Relaxed structures from a DFT study of As on O's site in Ta2O5 (C2/c)

They can include metastable forms and reference structures, such as a clean host or a free molecule. Learned potentials proposed many of the starting structures, and made any amorphous part.

A periodic cell (AsO49Ta20, charge +5), relaxed in r2SCAN:
70
Lattice="6.4114 -7.3006 0.0282 -7.7548 -2.4335 5.341 -5.068 -7.3006 -5.3974" pbc="T T T"
Ta -0.768 -13.477 -4.203
O -5.402 -6.824 -4.061
Ta -3.669 -11.031 -3.972
Ta -3.627 -6.098 -3.978
O -1.799 -14.974 -3.404
O -1.705 -10.13 -3.395
O -4.248 -9.462 -2.851
O 2.133 -11.918 -2.761
O -7.096 -9.97 -2.586
O -0.798 -7.6 -2.494
O -0.621 -12.591 -2.401
O 3.172 -9.317 -2.074
O -3.191 -11.802 -2.04
O -3.293 -6.939 -2.016
Ta -1.512 -10.703 -1.552
Ta -7.949 -8.591 -1.503
O -6.135 -7.543 -1.365
Ta -1.453 -6.087 -1.413
Ta -4.213 -13.383 -1.292
O -5.969 -12.58 -1.279
Ta 2.256 -10.746 -1.331
O 0.352 -10.343 -1.311
Ta -4.29 -8.476 -1.31
O 0.321 -5.356 -1.345
Ta 2.017 -6.202 -1.161
As -6.194 -5.72 -0.88
O -2.431 -14.281 -0.713
O -8.829 -11.803 -0.695
O -2.479 -9.331 -0.656
O -2.624 -4.583 -0.658
O 3.973 -6.96 -0.639
O -5.019 -9.905 -0.219
O 1.406 -7.709 -0.177
O -4.931 -14.808 -0.135
O -1.221 -12.087 -0.105
O 1.455 -2.745 -0.141
O -7.801 -9.42 0.136
O -1.506 -2.212 0.06
O -7.828 -14.304 0.221
O -1.435 -6.994 0.186
O -3.795 -12.41 0.647
O -10.334 -10.07 0.642
O -3.982 -7.538 0.651
O 2.451 -5.269 0.73
O -4.037 -2.887 0.662
O -6.631 -6.651 1.119
Ta -8.468 -10.9 1.215
Ta -2.125 -3.654 1.238
O -6.7 -11.631 1.335
Ta -2.105 -8.444 1.324
Ta -8.57 -6.103 1.253
O -0.361 -4.399 1.32
Ta -4.948 -10.869 1.353
O -0.382 -9.249 1.383
Ta 1.392 -8.596 1.472
Ta -4.855 -6.242 1.843
O -3.114 -10.023 2.005
O -9.508 -7.621 1.983
O -3.145 -5.212 2.054
O -5.612 -9.41 2.505
O 0.775 -7.037 2.534
O -5.625 -4.561 2.49
O -8.449 -5.084 2.764
O -2.14 -7.504 2.905
O -4.607 -2.105 3.358
O -4.656 -6.98 3.512
Ta -2.683 -10.879 3.908
O -0.952 -10.178 4.092
Ta -2.623 -6 4.083
Ta -5.633 -3.7 4.146

A periodic cell (AsO49Ta20, atomic moments summing to 0.7 μB), relaxed in r2SCAN:
70
Lattice="6.4114 -7.3006 0.0282 -7.7548 -2.4335 5.341 -5.068 -7.3006 -5.3974" pbc="T T T"
Ta -0.756 -13.421 -4.091
O -5.369 -6.783 -3.986
Ta -3.59 -6.081 -3.978
Ta -3.659 -10.992 -3.918
O -1.787 -14.98 -3.382
O -1.768 -10.084 -3.368
O 2.224 -11.732 -2.993
O -4.245 -9.46 -2.801
O -7.269 -10.087 -2.611
O -0.807 -12.429 -2.549
O -0.748 -7.552 -2.527
O -3.27 -11.813 -1.992
O 3.229 -9.253 -2.009
O -3.242 -6.934 -2.032
Ta -7.9 -8.574 -1.472
O -6.127 -7.982 -1.481
Ta -1.455 -10.899 -1.432
Ta 2.126 -10.744 -1.429
O 0.32 -10.147 -1.405
Ta -1.411 -6.043 -1.426
Ta -4.258 -13.395 -1.283
O -6.025 -12.661 -1.319
Ta -4.286 -8.445 -1.256
O 0.366 -5.362 -1.275
Ta 2.117 -6.132 -1.161
O -2.498 -4.514 -0.752
O -2.435 -14.268 -0.694
O -8.829 -11.838 -0.682
O -2.436 -9.378 -0.685
O 3.989 -6.968 -0.614
As -5.234 -5.528 -0.562
O -4.924 -14.917 -0.216
O -4.945 -9.99 -0.192
O 1.447 -7.645 -0.148
O 1.447 -2.724 -0.088
O -1.379 -11.926 0.123
O -7.85 -9.494 0.122
O -1.453 -7.014 0.148
O -1.438 -2.201 0.145
O -7.803 -14.336 0.175
O -3.972 -2.813 0.606
O -3.92 -12.489 0.665
O -10.335 -10.09 0.665
O -3.915 -7.781 0.777
O 2.45 -5.242 0.756
Ta -8.529 -6.092 1.238
Ta -2.182 -3.755 1.232
Ta -8.49 -10.982 1.262
O -0.303 -9.29 1.342
Ta -2.064 -8.524 1.294
O -6.685 -11.627 1.376
Ta -4.904 -10.904 1.387
O -0.359 -4.382 1.356
Ta 1.457 -8.587 1.453
O -6.822 -6.927 1.46
Ta -5.02 -6.356 1.662
O -3.064 -10.073 1.994
O -9.514 -7.653 1.962
O -3.132 -5.289 2.027
O -5.58 -9.399 2.528
O 0.791 -7.035 2.529
O -5.631 -4.717 2.611
O -8.502 -5.122 2.802
O -2.047 -7.576 2.872
O -4.647 -2.133 3.333
O -4.545 -7.019 3.552
Ta -2.718 -10.928 3.987
Ta -2.723 -6.075 4
O -0.948 -10.216 4.064
Ta -5.617 -3.688 4.136

A periodic cell (AsO49Ta20, charge -1), relaxed in r2SCAN:
70
Lattice="6.4114 -7.3006 0.0282 -7.7548 -2.4335 5.341 -5.068 -7.3006 -5.3974" pbc="T T T"
Ta -0.785 -13.41 -4.133
O -5.398 -6.763 -3.993
Ta -3.615 -6.056 -3.985
Ta -3.666 -10.957 -3.902
O -1.799 -14.956 -3.392
O -1.788 -10.067 -3.363
O 2.173 -11.72 -3
O -4.269 -9.435 -2.798
O -0.858 -12.407 -2.589
O -7.288 -10.053 -2.626
O -0.747 -7.507 -2.557
O -3.286 -11.796 -1.991
O 3.208 -9.253 -2.015
O -3.246 -6.923 -2.047
O 0.279 -9.969 -1.48
Ta -7.907 -8.549 -1.474
O -6.133 -7.941 -1.467
O -6.055 -12.656 -1.353
Ta -1.399 -10.919 -1.414
Ta 2.04 -10.726 -1.435
Ta -1.451 -6.011 -1.427
Ta -4.279 -13.363 -1.283
O 0.339 -5.338 -1.293
Ta -4.288 -8.412 -1.245
Ta 2.09 -6.082 -1.193
O -2.458 -4.471 -0.752
O -2.45 -14.244 -0.698
O -8.847 -11.821 -0.699
O -2.437 -9.374 -0.707
O 3.966 -6.946 -0.637
As -5.327 -5.418 -0.545
O -4.946 -14.907 -0.23
O -4.956 -9.98 -0.197
O 1.434 -7.595 -0.142
O 1.433 -2.693 -0.077
O -7.824 -14.322 0.144
O -7.872 -9.479 0.105
O -1.472 -7.004 0.135
O -1.532 -11.856 0.19
O -1.454 -2.153 0.158
O -3.993 -2.778 0.589
O -3.993 -12.505 0.668
O -10.355 -10.071 0.663
O 2.427 -5.214 0.737
O -3.928 -7.791 0.76
Ta -2.191 -3.725 1.208
O -6.713 -11.614 1.328
Ta -8.521 -10.969 1.268
O -0.314 -9.28 1.324
Ta -2.087 -8.531 1.263
Ta -8.553 -6.082 1.251
Ta -4.933 -10.901 1.38
Ta 1.44 -8.556 1.442
O -6.858 -6.904 1.444
O -0.373 -4.35 1.36
Ta -5.029 -6.299 1.563
O -3.082 -10.074 1.984
O -9.561 -7.64 1.958
O -3.149 -5.26 2
O -5.608 -9.399 2.521
O 0.775 -7.017 2.53
O -5.643 -4.7 2.618
O -2.078 -7.565 2.837
O -8.523 -5.13 2.831
O -4.663 -2.105 3.329
O -4.579 -6.992 3.524
Ta -2.748 -10.921 3.971
O -0.976 -10.204 4.048
Ta -2.763 -6.062 3.963
Ta -5.635 -3.667 4.122

A periodic cell (AsO119Ta48, charge -1), relaxed in r2SCAN:
168
Lattice="-12.8228 0 -0.0563 -3.7247 7.3006 -10.7666 -3.7247 -7.3006 -10.7666" pbc="T T T"
O -17.795 -0.326 -20.92
O -7.764 0.547 -20.137
O -10.602 -0.386 -19.582
O -13.078 0.263 -19.022
O -15.899 -0.262 -18.75
O -18.367 0.342 -18.304
O -12.15 -2.111 -18.211
Ta -10.349 -1.275 -17.624
O -8.571 -0.742 -17.638
Ta -16.625 1.234 -17.638
O -14.849 1.949 -17.538
Ta -13.088 1.22 -17.439
Ta -6.701 -1.043 -17.334
O -17.659 -2.059 -16.873
As -7.667 1.598 -16.877
O -17.661 2.792 -16.943
O -11.257 0.34 -16.849
O -7.339 -2.667 -16.294
O -13.772 -0.278 -16.332
O -16.673 0.271 -16.061
O -10.283 -2.179 -16.019
O -10.272 2.695 -16.03
O -12.769 -2.792 -15.5
O -12.782 2.086 -15.497
O -6.319 -0.502 -15.315
Ta -17.354 3.594 -14.986
Ta -10.914 -3.674 -14.905
Ta -17.303 -1.257 -14.921
Ta -10.901 1.174 -14.899
O -15.568 2.929 -14.875
O -9.133 -4.366 -14.831
Ta -7.351 -3.65 -14.757
O -15.52 -1.969 -14.836
Ta -13.765 -1.233 -14.752
Ta -13.782 3.627 -14.775
O -9.21 0.405 -14.642
Ta -7.369 1.096 -14.612
O -11.941 -0.353 -14.169
O -5.525 2.053 -14.158
O -11.939 4.528 -14.197
O -5.488 -2.819 -14.134
O -14.427 -4.587 -13.676
O -8.012 -2.18 -13.599
O -14.436 0.284 -13.638
O -8.026 2.676 -13.634
O -14.45 5.135 -13.647
O -17.323 -5.167 -13.367
O -17.356 4.58 -13.418
O -10.919 -2.699 -13.342
O -17.285 -0.281 -13.347
O -10.942 2.177 -13.344
O -7.008 -4.533 -12.79
O -13.419 -2.078 -12.812
O -13.434 2.807 -12.821
O -7.025 5.193 -12.819
O -6.979 0.283 -12.662
Ta -11.583 -6.063 -12.243
O -9.805 -5.358 -12.17
Ta -5.168 -3.65 -12.204
O -16.214 -2.94 -12.165
Ta -11.582 -1.179 -12.227
Ta -5.153 1.213 -12.189
O -16.218 1.963 -12.163
Ta -11.587 3.683 -12.246
O -9.804 4.379 -12.171
Ta -5.177 6.074 -12.229
Ta -8.032 -6.07 -12.078
Ta -14.432 -3.631 -12.095
O -9.801 -0.508 -12.09
Ta -14.436 1.268 -12.072
Ta -8.04 3.654 -12.065
Ta -14.448 6.1 -12.075
Ta -8.035 -1.244 -12.008
O -12.58 -4.508 -11.514
O -12.598 0.37 -11.499
O -6.194 2.764 -11.488
O -12.609 5.223 -11.51
O -6.175 -2.115 -11.435
O -15.075 -5.172 -11.042
O -15.107 -0.245 -10.98
O -8.716 7.026 -10.967
O -8.698 -2.746 -10.922
O -8.705 2.149 -10.948
O -15.124 4.633 -10.935
O -11.569 -7.025 -10.677
O -11.574 -2.154 -10.664
O -11.582 2.736 -10.666
O -5.171 -4.634 -10.645
O -5.153 0.276 -10.6
O -5.19 5.126 -10.648
O -14.081 -2.767 -10.161
O -7.695 -5.239 -10.124
O -7.688 -0.376 -10.072
O -14.105 2.138 -10.123
O -7.705 4.51 -10.135
Ta -12.236 -3.657 -9.556
Ta -5.853 -6.141 -9.545
O -10.469 -4.384 -9.459
Ta -5.829 -1.24 -9.508
O -10.501 0.514 -9.46
Ta -12.278 1.252 -9.545
Ta -5.862 3.602 -9.545
O -10.49 5.35 -9.495
Ta -12.261 6.083 -9.549
Ta -15.077 -6.051 -9.418
O -4.042 -1.925 -9.423
Ta -15.086 -1.212 -9.417
Ta -8.716 1.182 -9.375
O -4.068 2.954 -9.407
Ta -8.722 6.06 -9.402
Ta -8.69 -3.703 -9.346
Ta -15.14 3.719 -9.327
O -13.207 -5.221 -8.841
O -6.862 -2.785 -8.777
O -13.259 -0.318 -8.83
O -6.87 2.046 -8.808
O -13.258 4.544 -8.793
O -15.624 -4.415 -8.47
O -9.371 -2.173 -8.257
O -2.952 0.296 -8.242
O -9.376 2.683 -8.25
O -2.916 5.2 -8.15
O -5.937 -5.132 -8.012
O -12.241 -2.685 -7.989
O -12.267 2.189 -7.964
O -5.961 4.495 -7.961
O -5.843 -0.28 -7.937
O -14.713 -2.003 -7.49
O -8.366 -4.517 -7.406
O -8.357 0.34 -7.421
O -14.772 2.798 -7.427
Ta -12.911 -1.179 -6.869
Ta -6.52 -3.625 -6.834
Ta -2.949 -3.552 -6.758
O -4.75 -2.88 -6.79
O -11.134 -0.47 -6.783
Ta -6.521 1.24 -6.844
Ta -12.95 3.701 -6.841
O -11.16 4.374 -6.761
Ta -9.375 -1.201 -6.693
Ta -2.963 1.242 -6.664
O -4.743 1.939 -6.745
Ta -9.402 3.635 -6.671
O -7.534 -2.094 -6.109
O -13.939 0.362 -6.137
O -7.545 2.77 -6.098
O -10.053 -2.696 -5.571
O -3.624 -0.28 -5.56
O -10.062 2.135 -5.574
O -12.956 -2.166 -5.313
O -6.523 0.268 -5.275
O -12.937 2.711 -5.28
O -2.655 -2.819 -4.773
O -9.027 -0.353 -4.74
O -2.622 2.082 -4.709
Ta -7.193 -1.232 -4.157
Ta -13.608 1.197 -4.184
O -5.415 -1.949 -4.085
O -11.83 0.481 -4.09
Ta -3.638 -1.25 -3.994
Ta -10.056 1.184 -3.991
O -1.802 -0.364 -3.41
O -8.208 2.073 -3.425
O -4.306 0.258 -2.879
O -7.186 -0.274 -2.588
O -9.7 0.347 -2.059
O -12.51 -0.505 -1.41
O -2.47 0.323 -0.722

A periodic cell (AsO119Ta48, charge +1), relaxed in r2SCAN:
168
Lattice="-12.8228 0 -0.0563 -3.7247 7.3006 -10.7666 -3.7247 -7.3006 -10.7666" pbc="T T T"
O -17.825 -0.331 -20.894
O -7.778 0.506 -20.168
O -10.593 -0.363 -19.549
O -13.089 0.278 -19.004
O -16.024 -0.26 -18.72
O -12.096 -2.088 -18.178
O -18.543 0.38 -18.196
Ta -10.274 -1.239 -17.604
O -8.483 -0.617 -17.563
Ta -16.668 1.241 -17.621
O -14.886 1.937 -17.51
Ta -6.674 -1.228 -17.427
Ta -13.1 1.225 -17.434
O -17.654 -2.072 -16.881
O -11.237 0.362 -16.852
O -17.836 2.75 -16.91
As -8.001 1.952 -16.552
O -7.337 -2.706 -16.285
O -13.739 -0.249 -16.297
O -9.806 2.569 -16.146
O -10.25 -2.166 -16.012
O -16.671 0.286 -16.043
O -12.745 -2.776 -15.48
O -12.653 2.161 -15.524
O -6.336 -0.374 -15.441
Ta -17.405 3.59 -14.956
Ta -10.898 -3.669 -14.895
Ta -17.302 -1.232 -14.924
Ta -10.943 1.167 -14.901
O -15.579 2.947 -14.887
O -9.118 -4.355 -14.788
O -15.53 -1.943 -14.841
Ta -13.807 3.658 -14.759
Ta -7.337 -3.658 -14.708
Ta -13.763 -1.249 -14.736
O -9.22 0.354 -14.609
Ta -7.42 0.901 -14.429
O -11.912 -0.33 -14.154
O -11.932 4.554 -14.176
O -5.493 -2.773 -14.132
O -5.553 2.046 -14.112
O -14.414 0.293 -13.663
O -14.42 -4.583 -13.645
O -7.974 -2.124 -13.582
O -14.443 5.145 -13.645
O -8.046 2.591 -13.525
O -17.311 -5.135 -13.364
O -17.326 -0.255 -13.357
O -10.906 2.226 -13.402
O -17.354 4.578 -13.404
O -10.902 -2.687 -13.331
O -7.003 -4.514 -12.77
O -13.409 -2.069 -12.805
O -13.405 2.806 -12.838
O -7.011 5.2 -12.807
O -6.977 0.309 -12.556
Ta -11.579 -6.053 -12.211
Ta -5.147 -3.639 -12.189
O -16.201 -2.917 -12.156
Ta -11.556 -1.201 -12.196
Ta -5.107 1.27 -12.164
O -16.17 1.978 -12.16
Ta -11.567 3.712 -12.246
Ta -5.178 6.084 -12.217
Ta -8.031 -6.063 -12.05
O -9.803 -5.348 -12.126
Ta -14.427 -3.626 -12.07
Ta -14.391 1.26 -12.094
O -9.791 4.394 -12.144
Ta -14.447 6.114 -12.065
O -9.783 -0.513 -12.046
Ta -8.026 3.659 -12.043
Ta -8.035 -1.29 -11.926
O -12.588 -4.505 -11.48
O -12.568 0.364 -11.504
O -6.16 2.786 -11.452
O -12.596 5.234 -11.485
O -6.16 -2.106 -11.405
O -15.094 -5.144 -10.987
O -15.088 -0.243 -11.011
O -15.099 4.603 -10.96
O -8.71 -2.777 -10.899
O -8.677 2.168 -10.894
O -8.7 7.031 -10.935
O -11.559 2.716 -10.691
O -11.587 -7.012 -10.638
O -5.158 -4.623 -10.639
O -11.562 -2.164 -10.633
O -5.105 0.293 -10.585
O -5.174 5.14 -10.634
O -7.69 -5.228 -10.094
O -14.074 -2.753 -10.128
O -14.065 2.099 -10.14
O -7.682 4.519 -10.091
O -7.657 -0.379 -10.034
Ta -5.844 -6.135 -9.542
Ta -12.265 -3.654 -9.526
Ta -5.778 -1.195 -9.505
Ta -12.21 1.231 -9.549
Ta -5.832 3.625 -9.516
Ta -12.26 6.078 -9.538
Ta -15.11 -6.074 -9.395
O -10.489 -4.397 -9.417
O -4.001 -1.91 -9.414
Ta -15.059 -1.16 -9.423
O -10.452 0.496 -9.437
O -4.05 2.932 -9.427
Ta -15.091 3.621 -9.399
O -10.487 5.375 -9.441
Ta -8.699 6.058 -9.373
Ta -8.726 -3.729 -9.306
Ta -8.674 1.196 -9.338
O -13.263 -5.209 -8.795
O -6.832 -2.774 -8.766
O -13.222 -0.309 -8.83
O -6.838 2.075 -8.769
O -13.262 4.529 -8.808
O -2.892 -4.462 -8.34
O -9.341 -2.175 -8.227
O -2.931 0.334 -8.248
O -9.354 2.692 -8.223
O -2.937 5.129 -8.227
O -5.878 -5.106 -8.018
O -12.252 -2.684 -7.964
O -12.228 2.191 -7.977
O -5.813 -0.259 -7.922
O -5.873 4.557 -7.937
O -14.706 -1.933 -7.478
O -8.329 -4.513 -7.386
O -8.325 0.342 -7.388
O -14.746 2.797 -7.439
Ta -6.498 -3.545 -6.933
O -4.751 -2.773 -6.851
Ta -12.912 3.677 -6.852
Ta -2.942 -3.448 -6.799
Ta -12.886 -1.162 -6.836
O -11.109 -0.454 -6.765
Ta -6.494 1.25 -6.814
O -11.137 4.388 -6.753
Ta -9.36 -1.184 -6.664
O -4.721 1.959 -6.722
Ta -9.373 3.659 -6.659
Ta -2.944 1.255 -6.649
O -7.52 -2.136 -6.059
O -13.919 0.375 -6.119
O -7.52 2.784 -6.074
O -10.05 -2.684 -5.561
O -3.61 -0.26 -5.548
O -10.036 2.163 -5.548
O -12.953 -2.193 -5.319
O -6.503 0.268 -5.253
O -12.915 2.716 -5.282
O -2.636 -2.771 -4.747
O -9.007 -0.343 -4.722
O -2.604 2.102 -4.689
Ta -13.588 1.206 -4.17
O -5.4 -1.947 -4.062
Ta -7.171 -1.215 -4.116
O -11.811 0.494 -4.078
Ta -3.631 -1.223 -3.972
Ta -10.036 1.198 -3.977
O -1.788 -0.341 -3.389
O -8.192 2.089 -3.396
O -4.304 0.278 -2.856
O -7.169 -0.262 -2.548
O -9.691 0.351 -2.036
O -12.501 -0.502 -1.408
O -2.467 0.336 -0.71

A periodic cell (AsO119Ta48, charge +3), relaxed in r2SCAN:
168
Lattice="-12.8228 0 -0.0563 -3.7247 7.3006 -10.7666 -3.7247 -7.3006 -10.7666" pbc="T T T"
O -17.816 -0.331 -20.894
O -7.774 0.472 -20.15
O -10.56 -0.344 -19.539
O -13.096 0.272 -19.048
O -15.963 -0.255 -18.761
O -12.05 -2.08 -18.188
O -18.455 0.304 -18.237
Ta -10.192 -1.171 -17.609
Ta -16.592 1.231 -17.632
Ta -6.571 -1.224 -17.494
Ta -13.095 1.179 -17.454
O -14.855 1.965 -17.536
O -8.385 -0.466 -17.32
O -17.696 -2.171 -16.914
O -11.273 0.336 -16.89
O -17.695 2.744 -16.851
O -13.768 -0.295 -16.345
O -10.231 -2.188 -16.069
O -16.516 0.197 -16.108
O -10.161 2.645 -16.001
O -7.456 -2.341 -15.926
O -6.099 -0.313 -15.629
O -12.728 -2.777 -15.506
O -12.774 2.09 -15.505
As -7.222 2.038 -15.086
Ta -17.211 -1.277 -14.986
Ta -10.903 -3.67 -14.927
Ta -11.038 1.261 -14.905
Ta -17.234 3.734 -14.947
O -9.106 -4.359 -14.823
O -15.489 -2.04 -14.841
Ta -13.745 -1.234 -14.751
O -9.458 0.176 -14.833
O -15.519 2.925 -14.847
Ta -7.769 -0.551 -14.69
Ta -13.761 3.693 -14.749
Ta -7.317 -3.78 -14.631
O -5.593 2.195 -14.217
O -11.908 4.523 -14.176
O -5.534 -2.72 -14.105
O -12.004 -0.333 -14.145
O -8.055 2.882 -13.753
O -14.493 0.259 -13.666
O -14.437 5.167 -13.65
O -14.436 -4.609 -13.639
O -8.113 -2.113 -13.519
O -17.321 -0.252 -13.455
O -17.345 -5.091 -13.401
O -10.9 -2.672 -13.375
O -17.27 4.641 -13.361
O -10.909 2.16 -13.315
O -7.093 0.107 -12.909
O -7.036 -4.469 -12.772
O -13.421 -2.098 -12.808
O -13.431 2.781 -12.824
O -6.986 5.249 -12.778
Ta -5.223 1.19 -12.271
Ta -11.578 -6.07 -12.221
Ta -5.129 -3.607 -12.179
Ta -11.605 -1.21 -12.231
O -16.29 1.909 -12.215
Ta -11.57 3.698 -12.232
Ta -5.162 6.137 -12.194
O -9.804 -5.346 -12.119
Ta -14.425 -3.646 -12.075
O -16.2 -2.896 -12.145
Ta -14.48 1.255 -12.121
Ta -8.006 3.684 -12.066
O -9.793 4.374 -12.124
Ta -14.444 6.129 -12.063
Ta -8.05 -6.078 -11.989
O -9.824 -0.508 -12.047
Ta -8.114 -1.264 -11.725
O -12.605 -4.524 -11.478
O -12.624 0.345 -11.511
O -6.211 2.75 -11.516
O -12.593 5.227 -11.494
O -6.213 -2.131 -11.388
O -15.129 -0.267 -11
O -8.682 2.153 -10.968
O -15.101 4.603 -10.974
O -15.136 -5.11 -10.933
O -8.754 -2.826 -10.886
O -8.693 7.017 -10.933
O -11.573 -7.034 -10.656
O -11.592 -2.179 -10.661
O -5.234 0.225 -10.708
O -11.587 2.717 -10.664
O -5.144 -4.608 -10.629
O -5.162 5.133 -10.648
O -14.102 2.066 -10.167
O -7.67 -5.225 -10.072
O -14.087 -2.779 -10.119
O -7.67 4.517 -10.136
O -7.699 -0.348 -10.041
Ta -12.228 1.19 -9.614
Ta -12.239 6.057 -9.554
Ta -5.811 -6.097 -9.51
Ta -12.252 -3.664 -9.534
Ta -5.783 -1.269 -9.48
O -10.463 0.501 -9.463
O -4.062 2.901 -9.471
Ta -5.818 3.641 -9.535
O -10.461 5.353 -9.453
Ta -15.104 -6.092 -9.384
O -10.48 -4.403 -9.395
O -4.031 -1.965 -9.39
Ta -15.079 -1.214 -9.438
Ta -15.102 3.591 -9.435
Ta -8.685 6.042 -9.353
Ta -8.714 1.294 -9.335
Ta -8.71 -3.751 -9.239
O -13.279 -5.2 -8.787
O -13.263 -0.349 -8.822
O -6.854 2.108 -8.79
O -13.278 4.518 -8.823
O -6.824 -2.785 -8.732
O -2.961 0.267 -8.256
O -9.383 2.749 -8.259
O -9.337 -2.166 -8.24
O -3.006 5.063 -8.227
O -2.967 -4.673 -8.078
O -12.25 -2.679 -7.975
O -12.245 2.129 -8.009
O -5.802 4.635 -7.976
O -5.824 -5.14 -7.927
O -5.805 -0.248 -7.949
O -14.749 -2.061 -7.451
O -14.755 2.76 -7.478
O -8.333 -4.541 -7.376
O -8.332 0.367 -7.423
Ta -12.856 -1.131 -6.896
Ta -12.891 3.604 -6.915
Ta -6.457 -3.645 -6.802
O -11.098 -0.456 -6.777
Ta -6.492 1.253 -6.839
O -4.716 1.98 -6.754
O -11.143 4.381 -6.787
Ta -9.317 -1.186 -6.676
Ta -2.96 1.223 -6.694
Ta -9.365 3.701 -6.654
Ta -2.839 -3.544 -6.631
O -4.678 -3.005 -6.629
O -7.496 -2.102 -6.082
O -13.924 0.361 -6.126
O -7.525 2.785 -6.104
O -10.022 -2.681 -5.57
O -10.03 2.178 -5.564
O -3.617 -0.229 -5.535
O -12.876 -2.137 -5.326
O -6.5 0.284 -5.269
O -12.907 2.694 -5.309
O -2.617 2.155 -4.752
O -2.547 -2.687 -4.694
O -8.999 -0.337 -4.734
Ta -13.539 1.2 -4.185
Ta -7.156 -1.213 -4.146
O -11.795 0.487 -4.071
O -5.381 -1.904 -4.049
Ta -10.009 1.206 -3.997
Ta -3.615 -1.174 -3.946
O -1.769 -0.304 -3.376
O -8.192 2.098 -3.411
O -4.275 0.326 -2.837
O -7.17 -0.258 -2.572
O -9.682 0.354 -2.045
O -12.481 -0.453 -1.384
O -2.451 0.37 -0.682
